Relaxed structures: Pnma CaTiO3(010) on P63mc ZnO(11-20)

1 cell of CaTiO3(010) on 1 of ZnO(11-20), with [001] along [0001]; the film is strained by +2.8% and −3.0% in the plane and +0.3% along its normal. The learned potential PET-MAD placed the film on the substrate, for up to three pairs of terminations. DFT then relaxed up to 6 Å on each side of the interface, with the rest of the substrate held and the rest of the film rigid, and the same atoms of each slab alone.

The strained slab of Pnma CaTiO3(010) alone (10 Ca, 30 O and 10 Ti atoms), relaxed in r2SCAN+rVV10:
50
Lattice="5.2019 0 0 0 5.5981 0 0 0 30.72" pbc="T T F"
O 4.109 0.333 6.648
O 4.526 3.132 6.649
Ti 0.306 1.39 7.019
Ti 3.126 4.189 7.02
O 1.552 0.011 7.208
O 1.883 2.81 7.208
Ca 2.898 1.253 8.703
Ca 0.535 4.053 8.702
O 5.19 1.605 8.831
O 3.445 4.405 8.831
O 1.952 2.641 10.408
O 1.48 5.44 10.409
Ti 0.43 1.605 10.753
Ti 3.004 4.404 10.754
O 4.083 0.312 11.072
O 4.551 3.111 11.071
O 0.81 1.392 12.633
Ca 3.087 1.803 12.633
O 2.621 4.19 12.632
Ca 0.345 4.603 12.633
O 4.083 0.347 14.233
O 4.548 3.145 14.232
Ti 0.416 1.52 14.543
Ti 3.016 4.318 14.544
O 1.947 2.687 14.855
O 1.482 5.485 14.853
Ca 2.945 1.232 16.455
O 0.021 1.644 16.455
Ca 0.485 4.032 16.455
O 3.411 4.443 16.455
O 1.948 2.689 18.055
O 1.485 5.487 18.055
Ti 0.414 1.518 18.366
Ti 3.015 4.315 18.367
O 4.085 0.348 18.679
O 4.55 3.147 18.677
Ca 3.077 1.811 20.231
Ca 0.358 4.609 20.229
O 0.804 1.4 20.256
O 2.628 4.199 20.255
O 4.048 0.406 21.891
O 4.584 3.204 21.89
Ti 0.415 1.44 22.215
Ti 3.022 4.241 22.217
O 1.98 2.662 22.463
O 1.451 5.461 22.463
Ca 3.057 1.167 23.873
Ca 0.379 3.962 23.873
O 0.082 1.663 24.066
O 3.35 4.463 24.067

The interface (10 Ca, 58 O, 10 Ti and 28 Zn atoms), relaxed in r2SCAN+rVV10:
106
Lattice="5.2019 0 0 0 5.5981 0 0 0 53.76" pbc="T T F"
O 3.242 0.98 6.744
O 0.642 4.628 6.747
Zn 5.065 0.711 6.99
Zn 2.465 4.895 6.992
Zn 2.601 1.911 8.315
Zn 0 3.692 8.313
O 0.631 1.843 8.366
O 3.232 3.761 8.365
O 3.218 0.95 9.962
Zn 5.193 0.916 9.996
O 0.618 4.651 9.963
Zn 2.592 4.683 9.997
O 0.627 1.866 11.585
Zn 2.603 1.866 11.585
Zn 0.002 3.732 11.585
O 3.228 3.732 11.585
Zn 0.002 0.933 13.201
O 3.228 0.933 13.201
O 0.627 4.665 13.201
Zn 2.603 4.665 13.201
O 0.627 1.866 14.817
Zn 2.603 1.866 14.817
Zn 0.002 3.732 14.817
O 3.228 3.732 14.817
Zn 0.002 0.933 16.433
O 3.228 0.933 16.433
O 0.627 4.665 16.433
Zn 2.603 4.665 16.433
O 0.627 1.866 18.049
Zn 2.603 1.866 18.049
Zn 0.002 3.732 18.049
O 3.228 3.732 18.049
Zn 0.002 0.933 19.665
O 3.228 0.933 19.665
O 0.627 4.665 19.665
Zn 2.603 4.665 19.665
O 0.627 1.866 21.281
Zn 2.603 1.866 21.281
Zn 0.002 3.732 21.281
O 3.228 3.732 21.281
O 3.224 0.928 22.893
Zn 5.197 0.928 22.884
O 0.624 4.665 22.895
Zn 2.597 4.663 22.891
O 0.623 1.872 24.484
Zn 2.594 1.862 24.503
O 3.226 3.723 24.495
Zn 5.199 3.733 24.511
O 3.214 0.915 26.122
Zn 5.189 0.943 26.094
Zn 2.6 4.646 26.116
O 0.626 4.682 26.122
O 0.598 1.892 27.663
Zn 2.568 1.867 27.687
Zn 0.009 3.748 27.719
O 3.245 3.706 27.689
O 0.47 4.42 29.542
O 2.732 1.211 29.568
Ca 0.252 1.148 29.728
Ca 2.778 4.324 29.764
O 4.439 2.577 31.231
O 3.966 5.378 31.401
Ti 2.889 1.48 31.478
Ti 0.221 4.235 31.494
O 1.836 3.057 31.68
O 1.368 0.24 31.763
O 3.251 1.338 33.412
Ca 0.349 1.699 33.418
O 5.125 4.063 33.415
Ca 2.812 4.53 33.419
O 1.354 0.245 35.003
O 1.819 3.043 35.002
Ti 2.889 1.417 35.313
Ti 0.287 4.215 35.313
O 4.42 2.584 35.625
O 3.955 5.382 35.623
Ca 0.216 1.129 37.225
O 2.494 1.541 37.225
Ca 2.958 3.929 37.225
O 0.682 4.34 37.224
O 4.421 2.586 38.824
O 3.958 5.385 38.825
Ti 2.887 1.415 39.136
Ti 0.286 4.212 39.136
O 1.357 0.245 39.448
O 1.821 3.045 39.447
O 3.284 1.289 41.047
Ca 0.359 1.7 41.048
O 5.094 4.087 41.047
Ca 2.818 4.5 41.047
O 1.358 0.207 42.609
O 1.818 3.006 42.608
Ti 2.903 1.502 42.916
Ti 0.272 4.3 42.918
O 4.424 2.543 43.264
O 3.955 5.342 43.263
O 2.462 1.513 44.842
O 0.717 4.313 44.842
Ca 0.167 1.149 44.968
Ca 3.009 3.949 44.969
O 4.364 2.704 46.469
O 4.019 5.504 46.471
Ti 2.778 1.288 46.652
Ti 0.399 4.087 46.653
O 1.376 0.236 47.025
O 1.805 3.036 47.026

The strained slab of Pnma CaTiO3(010) alone (10 Ca, 30 O and 10 Ti atoms), relaxed in r2SCAN+rVV10:
50
Lattice="5.2019 0 0 0 5.5981 0 0 0 30.72" pbc="T T F"
O 2.546 1.557 6.647
O 0.621 4.356 6.647
Ca 0.323 1.047 6.843
Ca 2.845 3.846 6.843
O 4.457 2.543 8.252
O 3.911 5.342 8.253
Ti 2.882 1.329 8.503
Ti 0.286 4.128 8.503
O 1.311 0.302 8.83
O 1.855 3.102 8.83
O 3.274 1.295 10.454
Ca 0.347 1.711 10.49
O 5.094 4.093 10.454
Ca 2.821 4.51 10.491
O 1.35 0.241 12.043
O 1.814 3.039 12.042
Ti 2.885 1.413 12.353
Ti 0.283 4.211 12.353
O 4.415 2.58 12.665
O 3.95 5.378 12.662
Ca 0.211 1.125 14.265
O 2.489 1.537 14.265
Ca 2.954 3.925 14.265
O 0.677 4.336 14.264
O 4.417 2.582 15.864
O 3.953 5.381 15.865
Ti 2.883 1.411 16.176
Ti 0.282 4.208 16.176
O 1.352 0.241 16.488
O 1.816 3.041 16.487
O 3.279 1.285 18.087
Ca 0.354 1.696 18.087
O 5.09 4.083 18.087
Ca 2.814 4.496 18.087
O 1.354 0.203 19.649
O 1.814 3.002 19.648
Ti 2.899 1.498 19.956
Ti 0.268 4.296 19.958
O 4.42 2.539 20.303
O 3.95 5.338 20.303
O 2.457 1.509 21.882
O 0.712 4.309 21.882
Ca 0.163 1.145 22.008
Ca 3.005 3.945 22.009
O 4.36 2.7 23.509
O 4.015 5.5 23.511
Ti 2.774 1.284 23.692
Ti 0.395 4.083 23.693
O 1.372 0.232 24.065
O 1.801 3.032 24.066
